Relaxed point defects in LuO2 (C2/m)

Each is one defect in a periodic cell, named by the atoms that it adds and removes. Nearby atoms may have rearranged, and its site needn't be the most stable one. Unless it was free, the lattice is the bulk crystal's, which may come from another functional.

One Lu vacancy (Lu23O48, charge -3), relaxed in r2SCAN:
71
Lattice="7.3704 0 -6.0024 -3.3811 8.9419 -0.0008 6.1539 7.1535 6.0054" pbc="T T T"
O 6.257 3.584 -5.143
Lu 5.07 1.783 -4.645
Lu 5.057 5.408 -4.635
O 4.344 3.589 -3.274
O 7.779 8.936 -3.296
O 0.984 8.953 -3.289
O 7.786 5.342 -3.237
O 4.36 7.025 -3.229
O 4.357 10.871 -3.239
O 6.372 1.837 -2.697
O 2.98 3.578 -2.694
O 9.784 3.582 -2.722
O 6.407 5.343 -2.705
O 2.995 7.101 -2.681
O 6.516 8.928 -2.54
Lu 5.68 3.566 -1.372
Lu 2.291 5.365 -1.361
Lu 5.691 7.158 -1.417
Lu 2.335 8.942 -1.409
Lu 9.026 8.932 -1.379
Lu 5.685 10.708 -1.435
Lu 9.061 12.522 -1.365
Lu 2.275 1.772 -1.304
Lu 9.089 5.347 -1.341
Lu -1.096 7.19 -1.302
O 1.007 3.602 -0.914
O 4.446 5.348 -0.858
O 1.105 7.181 -0.905
O 4.467 8.936 -0.875
O 11.171 8.986 -0.923
O 1.103 10.701 -0.904
O 7.843 10.753 -0.871
O 4.454 12.526 -0.853
O 7.838 14.274 -0.897
O 7.853 7.105 -0.842
O 2.429 2.035 0.814
O -0.938 6.918 0.823
O 12.252 7.176 0.812
O 2.305 5.369 0.879
O 5.69 7.145 0.88
O 2.33 8.937 0.863
O 9.045 8.941 0.884
O 5.686 10.727 0.867
O 2.314 12.513 0.876
O 9.051 12.515 0.881
O 5.709 14.304 0.906
Lu 1.053 10.723 1.35
Lu 1.048 3.546 1.355
Lu 4.444 5.352 1.365
Lu 1.069 7.147 1.364
Lu 7.835 7.147 1.41
Lu 4.459 8.934 1.362
Lu 7.832 10.74 1.371
Lu 4.462 12.519 1.368
Lu 7.882 14.34 1.38
O 3.766 7.146 2.722
O 7.11 8.976 2.691
O 3.742 10.732 2.687
O 0.405 12.532 2.735
O 7.115 12.51 2.719
O 3.744 14.276 2.69
O 5.766 5.354 3.269
O 2.407 7.135 3.31
O 9.161 7.163 3.317
O 5.752 8.972 3.279
O 2.387 10.736 3.279
O 5.754 12.535 3.298
Lu 5.038 10.751 4.631
Lu 5.116 7.163 4.691
O 7.225 7.161 4.925
O 3.8 12.524 5.09

One Lu vacancy (Lu23O48, charge -2, atomic moments summing to 0.9 μB), loosely relaxed in r2SCAN:
71
Lattice="7.3704 0 -6.0024 -3.3811 8.9419 -0.0008 6.1539 7.1535 6.0054" pbc="T T T"
O 6.266 3.571 -5.149
Lu 5.079 1.769 -4.661
Lu 5.074 5.386 -4.671
O 4.357 3.587 -3.279
O 1.007 8.939 -3.288
O 7.734 8.933 -3.285
O 7.759 5.344 -3.241
O 4.383 7.025 -3.207
O 4.349 10.882 -3.201
O 6.381 1.835 -2.713
O 2.998 3.58 -2.697
O 9.766 3.573 -2.719
O 6.389 5.366 -2.703
O 3.035 7.142 -2.739
O 6.483 8.932 -2.56
Lu 5.665 3.579 -1.364
Lu 9.076 5.348 -1.352
Lu 2.284 5.365 -1.366
Lu 5.715 7.165 -1.358
Lu 9.047 8.941 -1.37
Lu 2.321 8.954 -1.381
Lu 5.687 10.716 -1.394
Lu 9.062 12.515 -1.371
Lu 2.277 1.763 -1.308
Lu -1.089 7.18 -1.312
O 1.028 3.61 -0.915
O 4.444 5.371 -0.863
O 1.126 7.185 -0.908
O 4.461 8.936 -0.864
O 11.181 8.984 -0.923
O 1.112 10.709 -0.905
O 7.837 10.74 -0.867
O 4.44 12.517 -0.855
O 7.827 14.268 -0.912
O 7.856 7.127 -0.839
O 2.419 2.021 0.815
O -0.947 6.924 0.822
O 12.274 7.157 0.809
O 5.68 3.574 0.879
O 2.296 5.36 0.88
O 5.685 7.145 0.895
O 2.314 8.939 0.877
O 9.059 8.938 0.882
O 5.684 10.731 0.874
O 9.063 12.521 0.875
O 5.689 14.309 0.891
Lu 7.851 14.331 1.336
Lu 1.055 3.543 1.35
Lu 4.438 5.348 1.378
Lu 1.066 7.14 1.359
Lu 7.833 7.15 1.423
Lu 4.453 8.937 1.382
Lu 1.045 10.732 1.353
Lu 7.838 10.74 1.379
Lu 4.454 12.524 1.377
O 3.752 7.147 2.723
O 7.119 8.977 2.694
O 3.732 10.73 2.687
O 0.385 12.526 2.743
O 7.133 12.521 2.715
O 3.74 14.274 2.696
O 5.764 5.348 3.274
O 2.394 7.143 3.308
O 9.186 7.157 3.315
O 5.762 8.97 3.279
O 2.377 10.726 3.279
O 5.771 12.54 3.288
Lu 5.054 10.749 4.616
Lu 5.122 7.16 4.68
O 7.232 7.149 4.918
O 3.806 12.511 5.079

One O vacancy (Lu24O47, charge +2), loosely relaxed in r2SCAN:
71
Lattice="7.3704 0 -6.0024 -3.3811 8.9419 -0.0008 6.1539 7.1535 6.0054" pbc="T T T"
O 6.305 3.573 -5.087
O 2.919 8.94 -5.089
Lu 5.068 1.795 -4.637
Lu 5.05 5.352 -4.621
Lu 5.068 8.936 -4.645
O 0.917 8.945 -3.407
O 4.373 3.552 -3.277
O 7.781 5.376 -3.29
O 4.378 10.682 -3.257
O 4.376 7.198 -3.244
O 7.71 8.936 -3.223
O 3.001 3.565 -2.73
O 9.819 3.642 -2.731
O 6.425 5.301 -2.723
O 6.334 8.936 -2.655
O 3.059 7.249 -2.565
O 3.071 10.598 -2.563
Lu 5.801 7.007 -1.466
Lu 5.791 10.868 -1.474
Lu 2.24 1.818 -1.36
Lu 5.71 3.531 -1.373
Lu 2.327 5.354 -1.384
Lu 9.113 5.4 -1.362
Lu 1.967 8.926 -1.449
Lu 9.102 12.539 -1.373
Lu 9.086 8.958 -1.346
O 4.38 1.812 -0.87
O 1.075 3.606 -0.86
O 7.879 3.609 -0.911
O 4.495 5.325 -0.91
O 0.999 7.098 -0.888
O 7.864 7.143 -0.882
O -2.295 8.93 -0.875
O 11.226 8.947 -0.868
O 7.858 10.777 -0.896
O 7.861 14.302 -0.857
O 5.603 7.301 0.713
O 2.42 8.931 0.736
O 5.597 10.584 0.708
O 2.34 5.386 0.863
O -1.079 7.142 0.912
O 9.053 8.958 0.881
O -1.081 10.737 0.917
O 2.324 12.495 0.861
O 9.07 12.511 0.901
O 5.693 14.31 0.881
Lu 4.482 5.383 1.332
Lu 4.467 12.501 1.334
Lu 1.083 3.601 1.369
Lu 1.082 7.138 1.359
Lu 7.829 7.168 1.353
Lu 1.081 10.73 1.368
Lu 7.818 10.729 1.352
Lu 7.846 14.291 1.372
Lu 4.445 8.944 1.585
O 3.746 14.319 2.645
O 7.107 8.946 2.694
O 0.415 12.534 2.681
O 7.126 12.498 2.69
O 3.781 7.114 2.755
O 3.769 10.766 2.752
O 5.784 5.4 3.267
O 2.405 7.196 3.276
O 9.16 7.159 3.329
O 2.395 10.711 3.28
O 5.761 12.486 3.26
O 5.795 8.947 3.381
Lu 5.019 14.274 4.625
Lu 5.095 7.143 4.692
Lu 5.09 10.749 4.683
O 3.842 12.507 5.147

One O vacancy (Lu24O47, charge -2), relaxed in r2SCAN:
71
Lattice="7.3704 0 -6.0024 -3.3811 8.9419 -0.0008 6.1539 7.1535 6.0054" pbc="T T T"
O 6.331 3.568 -5.143
O 3.006 8.947 -5.136
Lu 5.101 5.359 -4.677
Lu 5.26 8.99 -4.652
Lu 5.139 1.779 -4.547
O 7.551 8.879 -3.368
O 5.024 10.594 -3.374
O 4.329 3.67 -3.346
O 7.776 5.358 -3.292
O 4.474 7.18 -3.327
O 0.982 8.858 -3.348
O 2.984 3.634 -2.742
O 9.848 3.731 -2.667
O 6.404 5.334 -2.735
O 3.102 7.175 -2.747
O 6.112 1.828 -2.643
Lu 2.345 1.806 -1.457
Lu 9.028 8.949 -1.463
Lu 2.391 9.033 -1.465
Lu 5.673 3.472 -1.423
Lu 2.291 5.387 -1.354
Lu 9.096 5.402 -1.373
Lu 5.688 7.069 -1.378
Lu 5.658 10.814 -1.441
Lu 9.084 12.525 -1.404
O 1.066 3.597 -0.928
O 7.846 3.621 -0.881
O 4.45 5.357 -0.893
O 11.255 5.396 -0.885
O 1.104 7.192 -0.919
O 7.823 7.165 -0.899
O 4.609 8.919 -0.929
O 11.221 8.935 -0.91
O 7.827 10.738 -0.916
O 1.032 10.662 -0.806
O 2.388 1.857 0.644
O -1.029 7.08 0.799
O 2.416 8.935 0.817
O 9.094 12.527 0.834
O 2.321 5.354 0.877
O 5.712 7.106 0.865
O 9.08 8.947 0.85
O 5.698 10.754 0.899
O 2.31 12.477 0.877
O 5.719 14.31 0.858
Lu 4.458 5.327 1.348
Lu 7.866 7.154 1.338
Lu 4.512 8.932 1.33
Lu 7.853 10.74 1.33
Lu 7.895 14.32 1.343
Lu 1.118 3.472 1.423
Lu 1.085 7.212 1.38
Lu 1.037 10.62 1.387
Lu 4.447 12.517 1.35
O 7.134 8.941 2.633
O 3.789 7.142 2.708
O 3.774 10.721 2.698
O 0.414 12.515 2.692
O 7.162 12.544 2.684
O 3.771 14.306 2.687
O 9.164 7.123 3.239
O 5.797 5.377 3.278
O 2.423 7.16 3.275
O 5.796 8.936 3.27
O 2.413 10.729 3.281
O 5.799 12.529 3.259
Lu 5.12 7.177 4.648
Lu 5.09 10.717 4.627
Lu 5.122 14.303 4.598
O 7.279 7.153 5.072
O 3.854 12.505 5.076

One O vacancy (Lu24O47, charge -4), loosely relaxed in r2SCAN:
71
Lattice="7.3704 0 -6.0024 -3.3811 8.9419 -0.0008 6.1539 7.1535 6.0054" pbc="T T T"
O 6.295 3.606 -5.098
O 2.978 8.971 -5.101
Lu 5.26 8.965 -4.608
Lu 5.112 1.817 -4.523
Lu 5.089 5.499 -4.548
O 5.022 7.309 -3.359
O 7.62 8.94 -3.371
O 0.88 8.957 -3.37
O 5.021 10.62 -3.369
O 4.298 3.675 -3.304
O 7.757 5.335 -3.243
O 2.939 3.632 -2.724
O 6.103 1.798 -2.629
O 9.831 3.741 -2.639
O 6.414 5.184 -2.64
O 2.73 7.102 -2.621
Lu 2.378 8.923 -1.501
Lu 8.978 8.953 -1.466
Lu 2.304 1.827 -1.42
Lu 5.645 3.414 -1.39
Lu 2.24 5.463 -1.379
Lu 5.597 7.028 -1.417
Lu 5.622 10.792 -1.43
Lu 9.072 5.395 -1.319
Lu 9.052 12.544 -1.346
O 1.002 3.6 -0.898
O 4.406 5.294 -0.853
O 7.778 7.164 -0.89
O 4.599 8.923 -0.884
O 11.176 8.944 -0.881
O 7.789 10.748 -0.895
O 11.229 5.404 -0.839
O 1.007 7.222 -0.805
O 0.998 10.616 -0.811
O 4.456 12.534 -0.842
O 2.404 1.925 0.67
O -0.984 7.068 0.673
O 2.417 8.92 0.826
O 2.293 5.375 0.913
O 5.663 7.094 0.929
O 9.029 8.958 0.855
O 5.663 10.74 0.921
O 2.295 12.461 0.902
O 9.067 12.527 0.882
O 5.671 14.313 0.909
Lu 7.809 7.162 1.348
Lu 4.491 8.918 1.349
Lu 7.815 10.737 1.348
Lu 1.088 3.495 1.432
Lu 4.422 5.319 1.371
Lu 1.042 7.219 1.398
Lu 1.038 10.615 1.387
Lu 4.428 12.506 1.377
Lu 7.91 14.332 1.503
O 3.757 7.134 2.75
O 7.083 8.953 2.661
O 3.742 10.715 2.729
O 7.058 12.45 2.682
O 0.403 12.516 2.733
O 3.716 14.302 2.682
O 9.076 7.171 3.244
O 5.756 5.379 3.31
O 2.393 7.146 3.326
O 5.747 8.953 3.308
O 2.383 10.749 3.315
O 5.716 12.496 3.293
Lu 5.093 14.32 4.586
Lu 5.082 7.18 4.694
Lu 5.034 10.741 4.685
O 7.237 7.175 5.089
O 3.8 12.527 5.11

One O vacancy (Lu24O47, charge -1, atomic moments summing to 0.9 μB), loosely relaxed in r2SCAN:
71
Lattice="7.3704 0 -6.0024 -3.3811 8.9419 -0.0008 6.1539 7.1535 6.0054" pbc="T T T"
O 6.323 3.567 -5.147
O 3 8.934 -5.138
Lu 5.093 5.346 -4.67
Lu 5.24 8.966 -4.676
Lu 5.134 1.775 -4.608
O 7.491 8.922 -3.353
O 4.776 10.65 -3.401
O 4.367 3.607 -3.32
O 7.773 5.364 -3.3
O 4.47 7.183 -3.324
O 1.003 8.9 -3.329
O 3.01 3.609 -2.74
O 9.827 3.667 -2.706
O 6.408 5.333 -2.733
O 3.102 7.172 -2.742
O 6.249 1.797 -2.625
Lu 9.022 8.947 -1.455
Lu 2.347 1.808 -1.429
Lu 5.695 3.523 -1.386
Lu 2.303 5.382 -1.366
Lu 9.102 5.391 -1.386
Lu 5.703 7.077 -1.376
Lu 2.379 8.968 -1.422
Lu 5.671 10.798 -1.426
Lu 9.089 12.522 -1.404
O 1.132 0.003 -0.917
O 1.075 3.595 -0.92
O 7.864 3.606 -0.886
O 4.462 5.358 -0.893
O 11.253 5.383 -0.893
O 1.101 7.182 -0.909
O 7.835 7.156 -0.9
O 4.595 8.921 -0.947
O 11.222 8.931 -0.906
O 1.067 10.684 -0.864
O 7.825 10.74 -0.913
O 2.374 1.856 0.73
O -1.047 7.082 0.798
O 2.401 8.936 0.824
O 9.089 8.947 0.843
O 9.095 12.522 0.841
O 2.322 5.383 0.868
O 9.106 5.371 0.855
O 5.717 7.112 0.864
O 5.703 10.749 0.877
O 2.319 12.487 0.873
Lu 7.872 7.153 1.342
Lu 4.519 8.929 1.327
Lu 7.861 10.738 1.335
Lu 7.888 14.317 1.347
Lu 1.101 3.553 1.366
Lu 4.459 5.34 1.352
Lu 1.063 7.221 1.393
Lu 1.052 10.64 1.386
Lu 4.463 12.52 1.355
O 3.783 7.154 2.707
O 7.149 8.944 2.651
O 3.772 10.714 2.691
O 0.416 12.515 2.691
O 7.167 12.534 2.687
O 3.774 14.311 2.686
O 9.177 7.14 3.246
O 5.8 5.377 3.278
O 2.417 7.168 3.271
O 5.803 8.938 3.269
O 2.413 10.72 3.276
O 5.804 12.52 3.262
Lu 5.122 7.173 4.642
Lu 5.085 10.718 4.62
Lu 5.119 14.297 4.589
O 3.855 12.505 5.078

One O vacancy (Lu24O47, charge -3, atomic moments summing to 0.9 μB), loosely relaxed in r2SCAN:
71
Lattice="7.3704 0 -6.0024 -3.3811 8.9419 -0.0008 6.1539 7.1535 6.0054" pbc="T T T"
O 6.285 3.608 -5.102
O 2.966 8.964 -5.114
Lu 5.097 1.812 -4.579
Lu 5.229 8.941 -4.624
Lu 5.082 5.494 -4.544
O 5.013 7.308 -3.354
O 4.765 10.669 -3.391
O 4.33 3.621 -3.283
O 7.759 5.343 -3.256
O 0.912 8.996 -3.343
O 7.566 8.98 -3.346
O 2.961 3.608 -2.723
O 9.81 3.671 -2.675
O 6.225 1.77 -2.609
O 6.423 5.187 -2.643
O 2.719 7.098 -2.617
Lu 2.372 8.868 -1.464
Lu 8.97 8.951 -1.463
Lu 2.302 1.826 -1.398
Lu 5.666 3.464 -1.353
Lu 2.254 5.455 -1.387
Lu 5.615 7.035 -1.416
Lu 5.631 10.781 -1.42
Lu 9.083 5.388 -1.332
Lu 9.058 12.539 -1.345
O 1.013 3.595 -0.889
O 4.425 5.294 -0.851
O 11.227 5.389 -0.854
O 7.788 7.156 -0.89
O 4.592 8.924 -0.891
O 11.179 8.942 -0.873
O 1.025 10.655 -0.855
O 7.783 10.748 -0.893
O 1.004 7.207 -0.792
O 4.473 12.524 -0.845
O -1.006 7.086 0.673
O 2.382 1.895 0.754
O 2.397 8.922 0.834
O 9.042 8.956 0.848
O 2.294 5.395 0.907
O 5.668 7.106 0.926
O 5.667 10.734 0.891
O 2.308 12.475 0.9
O 9.071 12.522 0.889
O 5.685 14.316 0.907
Lu 7.824 10.732 1.35
Lu 1.075 3.56 1.382
Lu 4.426 5.334 1.378
Lu 1.02 7.233 1.409
Lu 7.818 7.162 1.35
Lu 4.487 8.922 1.353
Lu 1.055 10.631 1.394
Lu 4.446 12.511 1.384
Lu 7.907 14.33 1.501
O 3.752 7.146 2.745
O 7.097 8.953 2.678
O 3.744 10.712 2.724
O 7.065 12.437 2.681
O 0.404 12.513 2.728
O 3.724 14.307 2.68
O 5.764 5.376 3.306
O 2.387 7.153 3.319
O 9.099 7.186 3.254
O 5.753 8.955 3.303
O 2.386 10.741 3.309
O 5.726 12.487 3.296
Lu 5.091 14.314 4.582
Lu 5.08 7.173 4.678
Lu 5.032 10.742 4.676
O 7.236 7.176 5.096
O 3.805 12.524 5.11

One interstitial Lu atom (Lu25O48, charge +3), relaxed in r2SCAN:
73
Lattice="7.3704 0 -6.0024 -3.3811 8.9419 -0.0008 6.1539 7.1535 6.0054" pbc="T T T"
O 6.293 0.054 -5.069
O 6.284 3.649 -5.119
Lu 5.063 1.833 -4.591
Lu 4.983 5.369 -4.606
Lu 5.043 8.939 -4.629
O 4.337 3.605 -3.259
O 7.77 5.358 -3.33
O 4.31 7.129 -3.309
O 7.744 8.917 -3.32
O 4.39 10.759 -3.342
O 0.984 9.025 -3.24
O 6.386 8.862 -2.769
O 6.442 1.815 -2.702
O 2.984 3.577 -2.675
O 6.415 5.333 -2.749
O 2.982 7.128 -2.666
O 6.727 12.526 -2.627
Lu 9.095 5.485 -1.47
Lu 5.71 10.588 -1.482
Lu 2.322 1.798 -1.352
Lu 5.77 3.573 -1.399
Lu 2.293 5.352 -1.382
Lu 5.686 7.109 -1.42
Lu 2.33 8.947 -1.383
Lu -1.046 7.249 -1.302
Lu 9.071 8.896 -1.339
O 8.031 3.572 -1.064
Lu 8.583 12.532 -0.984
O 4.493 1.841 -0.875
O 1.065 3.575 -0.868
O 4.462 5.294 -0.897
O 1.062 7.145 -0.907
O 7.824 7.159 -0.916
O 4.461 8.89 -0.939
O 1.07 0.033 -0.834
O 11.182 5.511 -0.786
O 11.206 8.966 -0.824
O 7.801 10.609 -0.808
O 9.104 5.474 0.81
O 5.696 7.128 0.813
O 2.312 8.903 0.826
O 5.726 10.589 0.789
O 2.31 5.362 0.857
O -1.113 7.099 0.867
O 9.081 8.927 0.912
O -1.061 10.741 0.899
O 2.614 12.521 0.901
Lu 4.925 12.499 1.006
O 8.871 12.519 1.076
Lu 4.419 5.429 1.276
Lu 1.057 7.141 1.345
Lu 7.832 7.189 1.333
Lu 4.459 8.861 1.314
Lu 1.047 10.63 1.288
Lu 1.079 3.589 1.368
Lu 7.812 10.601 1.477
Lu 7.814 14.451 1.483
O 6.805 12.507 2.636
O 3.77 7.131 2.705
O 0.668 12.513 2.652
O 7.132 8.881 2.77
O 3.798 10.504 2.763
O 3.794 14.528 2.788
Lu 3.047 12.519 2.999
O 5.749 5.619 3.207
O 2.401 7.203 3.229
O 2.374 10.481 3.189
O 9.161 7.178 3.316
O 5.764 8.958 3.293
O 5.491 12.522 3.358
Lu 5.077 7.234 4.683
Lu 5.11 10.665 4.711
O 3.52 12.515 5.094

One interstitial Lu atom (Lu25O48, charge +2, atomic moments summing to 0.9 μB), loosely relaxed in r2SCAN:
73
Lattice="7.3704 0 -6.0024 -3.3811 8.9419 -0.0008 6.1539 7.1535 6.0054" pbc="T T T"
O 6.309 0.046 -5.077
O 6.292 3.649 -5.099
Lu 4.951 5.367 -4.659
Lu 5.08 1.828 -4.585
Lu 5.054 8.934 -4.63
O 4.328 3.617 -3.279
O 7.728 5.399 -3.325
O 4.299 7.117 -3.315
O 7.734 8.917 -3.307
O 4.355 10.725 -3.342
O 0.992 9.008 -3.25
O 6.371 5.351 -2.758
O 6.371 8.85 -2.765
O 6.415 1.796 -2.687
O 2.976 3.592 -2.688
O 2.969 7.116 -2.673
O 6.414 12.524 -2.443
Lu 9.051 5.495 -1.471
Lu 5.679 10.575 -1.485
Lu 5.763 3.579 -1.393
Lu 2.294 5.347 -1.36
Lu 5.66 7.098 -1.405
Lu 2.3 8.942 -1.372
Lu 2.325 1.813 -1.341
Lu -1.054 7.232 -1.31
Lu 9.085 8.894 -1.338
Lu 8.409 12.542 -1.167
O 7.967 3.571 -1.046
O 4.483 1.852 -0.854
O 4.448 5.283 -0.859
O 1.056 7.137 -0.896
O 7.793 7.183 -0.904
O 4.426 8.863 -0.931
O 1.09 0.043 -0.833
O 1.076 3.579 -0.833
O 11.151 5.557 -0.815
O 11.23 8.971 -0.813
O 7.783 10.571 -0.836
O 9.112 5.49 0.808
O 5.693 7.119 0.834
O 2.302 8.91 0.835
O 5.738 10.568 0.779
O 2.754 12.522 0.833
O 2.305 5.374 0.887
O -1.125 7.1 0.86
O 9.103 8.926 0.908
O -1.07 10.744 0.92
Lu 4.96 12.496 1.008
O 8.867 12.525 0.956
Lu 4.415 5.396 1.337
Lu 1.046 7.15 1.349
Lu 7.831 7.199 1.341
Lu 4.454 8.853 1.32
Lu 1.042 10.666 1.333
Lu 1.097 3.597 1.442
Lu 7.838 10.62 1.435
Lu 7.834 14.433 1.45
O 0.945 12.505 2.59
O 6.871 12.506 2.622
O 3.768 7.139 2.719
O 7.155 8.902 2.765
O 3.845 10.482 2.777
O 3.83 14.535 2.789
Lu 3.062 12.506 2.963
O 5.799 5.64 3.238
O 2.393 7.202 3.23
O 2.426 10.438 3.199
O 9.173 7.187 3.323
O 5.787 8.966 3.295
O 5.554 12.518 3.341
Lu 5.093 7.24 4.681
Lu 5.121 10.686 4.725
O 3.576 12.512 5.056

One interstitial O atom (Lu24O49, charge -2), loosely relaxed in r2SCAN:
73
Lattice="7.3704 0 -6.0024 -3.3811 8.9419 -0.0008 6.1539 7.1535 6.0054" pbc="T T T"
O 6.316 3.568 -5.123
Lu 5.087 1.792 -4.614
Lu 5.103 5.342 -4.606
Lu 4.995 8.887 -4.634
O 4.376 3.571 -3.287
O 7.752 5.368 -3.313
O 4.367 7.126 -3.283
O 0.98 8.915 -3.307
O 7.757 9.024 -3.274
O 4.353 10.738 -3.321
O 2.99 3.573 -2.78
O 6.389 1.787 -2.69
O 9.763 3.582 -2.713
O 6.407 5.358 -2.681
O 2.999 7.07 -2.727
O 6.39 8.967 -2.718
Lu 9.051 5.366 -1.387
Lu 5.757 7.2 -1.367
Lu 2.356 8.848 -1.376
Lu 9.086 8.969 -1.376
Lu 5.656 10.754 -1.395
Lu 9.086 12.524 -1.363
Lu 2.381 1.873 -1.277
Lu 5.56 3.573 -1.284
Lu 2.382 5.264 -1.273
O 1.163 10.538 -0.965
O 0.966 3.574 -0.935
O 7.823 3.587 -0.88
O 4.547 5.549 -0.946
O 1.058 7.134 -0.88
O 7.888 7.181 -0.863
O 4.493 8.945 -0.878
O 11.22 8.933 -0.871
O 7.822 10.745 -0.875
O 7.827 14.288 -0.879
O 3.378 3.577 0.002
O 9.072 5.374 0.876
O -1.1 7.149 0.881
O 12.401 7.129 0.869
O 5.72 7.164 0.892
O 2.325 8.964 0.881
O 9.085 8.958 0.88
O -1.164 10.542 0.946
O 5.692 10.716 0.869
O 2.422 12.521 0.933
O 9.089 12.504 0.882
O 2.222 5.562 0.962
Lu 1.211 3.584 1.283
Lu 4.382 5.276 1.278
Lu 1.002 10.833 1.27
Lu 1.036 7.248 1.378
Lu 7.842 7.165 1.403
Lu 4.448 8.923 1.37
Lu 7.831 10.724 1.371
Lu 4.488 12.518 1.373
Lu 7.828 14.28 1.378
O 3.763 7.133 2.708
O 7.152 8.954 2.748
O 3.766 10.722 2.711
O 7.142 12.503 2.737
O 3.766 14.309 2.725
O 0.398 12.522 2.785
O 5.768 5.353 3.257
O 2.409 7.18 3.309
O 9.16 7.173 3.3
O 5.773 8.941 3.28
O 2.397 10.747 3.267
O 5.773 12.528 3.293
Lu 5.081 7.144 4.607
Lu 5.05 10.732 4.631
Lu 5.087 14.325 4.638
O 7.2 7.142 5.115
O 3.851 12.532 5.138

One interstitial O atom (Lu24O49, charge -4), loosely relaxed in r2SCAN:
73
Lattice="7.3704 0 -6.0024 -3.3811 8.9419 -0.0008 6.1539 7.1535 6.0054" pbc="T T T"
O 6.314 3.578 -5.103
Lu 5.109 1.788 -4.6
Lu 5.08 5.345 -4.636
Lu 4.998 8.881 -4.647
O 7.688 5.501 -3.36
O 4.285 10.621 -3.373
O 4.368 3.577 -3.315
O 4.349 7.13 -3.287
O 0.979 8.903 -3.311
O 7.759 9.016 -3.259
O 2.989 3.576 -2.782
O 6.358 1.754 -2.679
O 6.365 5.403 -2.698
O 2.982 7.081 -2.728
O 6.379 8.955 -2.729
O 9.335 3.575 -2.616
Lu 9.027 5.278 -1.455
Lu 9.032 12.51 -1.484
Lu 5.747 7.212 -1.354
Lu 2.34 8.869 -1.365
Lu 9.082 8.941 -1.355
Lu 5.635 10.818 -1.45
Lu 2.384 1.894 -1.253
Lu 5.569 3.579 -1.292
Lu 2.38 5.257 -1.25
O 1.156 10.557 -0.965
O 0.96 3.577 -0.934
O 11.204 5.353 -0.888
O 4.539 5.547 -0.944
O 1.045 7.147 -0.886
O 7.873 7.17 -0.865
O 4.465 8.938 -0.884
O 7.823 10.712 -0.876
O 11.233 8.924 -0.845
O 4.353 12.521 -0.765
O 3.35 3.584 0.004
O 2.474 12.526 0.83
O -1.115 7.153 0.856
O 5.741 7.174 0.898
O 2.344 8.963 0.881
O 9.106 8.953 0.895
O 5.707 10.72 0.874
O 9.074 12.5 0.885
O 5.703 14.301 0.872
O 9.018 16.048 0.867
O 2.238 5.593 0.963
O -1.146 10.53 0.955
Lu 1.023 10.9 1.343
Lu 1.289 3.593 1.4
Lu 4.404 5.216 1.353
Lu 7.861 7.157 1.382
Lu 1.03 7.271 1.365
Lu 4.47 8.924 1.355
Lu 7.833 10.725 1.356
Lu 4.486 12.511 1.381
Lu 7.823 14.263 1.353
O 3.772 7.15 2.722
O 3.816 10.683 2.715
O 0.798 12.522 2.65
O 7.147 12.5 2.746
O 3.813 14.339 2.715
O 7.17 8.945 2.753
O 5.844 5.47 3.301
O 2.408 7.182 3.302
O 9.162 7.182 3.302
O 5.789 8.935 3.282
O 2.471 10.616 3.313
O 5.782 12.526 3.317
Lu 5.077 7.147 4.62
Lu 5.077 14.328 4.631
Lu 5.054 10.731 4.651
O 7.209 7.166 5.118
O 3.841 12.532 5.111

One interstitial O atom (Lu24O49, charge -1, atomic moments summing to 0.9 μB), relaxed in r2SCAN:
73
Lattice="7.3704 0 -6.0024 -3.3811 8.9419 -0.0008 6.1539 7.1535 6.0054" pbc="T T T"
O 6.301 3.577 -5.112
Lu 5.075 1.787 -4.618
Lu 5.076 5.357 -4.618
Lu 5.038 8.934 -4.637
O 4.37 3.571 -3.282
O 7.73 5.376 -3.293
O 4.368 7.141 -3.285
O 0.985 8.921 -3.307
O 7.754 9.015 -3.283
O 4.376 10.752 -3.323
O 2.986 3.581 -2.772
O 6.409 1.778 -2.708
O 9.769 3.582 -2.718
O 6.382 5.342 -2.68
O 3.004 7.08 -2.718
O 6.389 8.953 -2.719
Lu 9.065 5.367 -1.382
Lu 5.717 7.159 -1.367
Lu 2.35 8.862 -1.382
Lu 9.075 8.957 -1.37
Lu 5.681 10.737 -1.386
Lu 9.081 12.524 -1.359
Lu 2.373 1.854 -1.346
Lu 5.643 3.535 -1.326
Lu 2.304 5.289 -1.302
O 1.163 10.558 -0.957
O 1.076 0.026 -0.883
O 0.964 3.568 -0.911
O 7.838 3.576 -0.89
O 4.481 5.42 -0.9
O 1.053 7.144 -0.883
O 7.851 7.168 -0.879
O 4.488 8.93 -0.883
O 11.214 8.929 -0.866
O 7.833 10.739 -0.877
O 7.835 14.301 -0.877
O 3.381 3.575 0.003
O 9.079 5.377 0.87
O 5.692 7.128 0.884
O -1.101 7.165 0.884
O 9.076 8.948 0.881
O 2.332 8.952 0.884
O -1.096 10.673 0.901
O 5.693 10.716 0.871
O 2.42 12.528 0.911
O 9.079 12.51 0.883
O 9.059 16.081 0.882
O 2.223 5.538 0.957
Lu 1.127 3.617 1.328
Lu 4.394 5.301 1.348
Lu 1.082 10.807 1.302
Lu 1.037 7.234 1.382
Lu 7.835 7.155 1.381
Lu 4.462 8.924 1.367
Lu 7.832 10.726 1.364
Lu 4.499 12.521 1.373
Lu 7.837 14.293 1.375
O 3.761 7.14 2.724
O 7.144 8.944 2.73
O 3.767 10.72 2.703
O 7.135 12.509 2.729
O 3.768 14.313 2.725
O 0.402 12.516 2.775
O 5.778 5.364 3.277
O 2.402 7.175 3.309
O 9.161 7.168 3.284
O 5.773 8.937 3.281
O 2.405 10.74 3.277
O 5.772 12.529 3.302
Lu 5.088 7.152 4.625
Lu 5.038 10.728 4.631
Lu 5.078 14.326 4.638
O 3.848 12.534 5.136
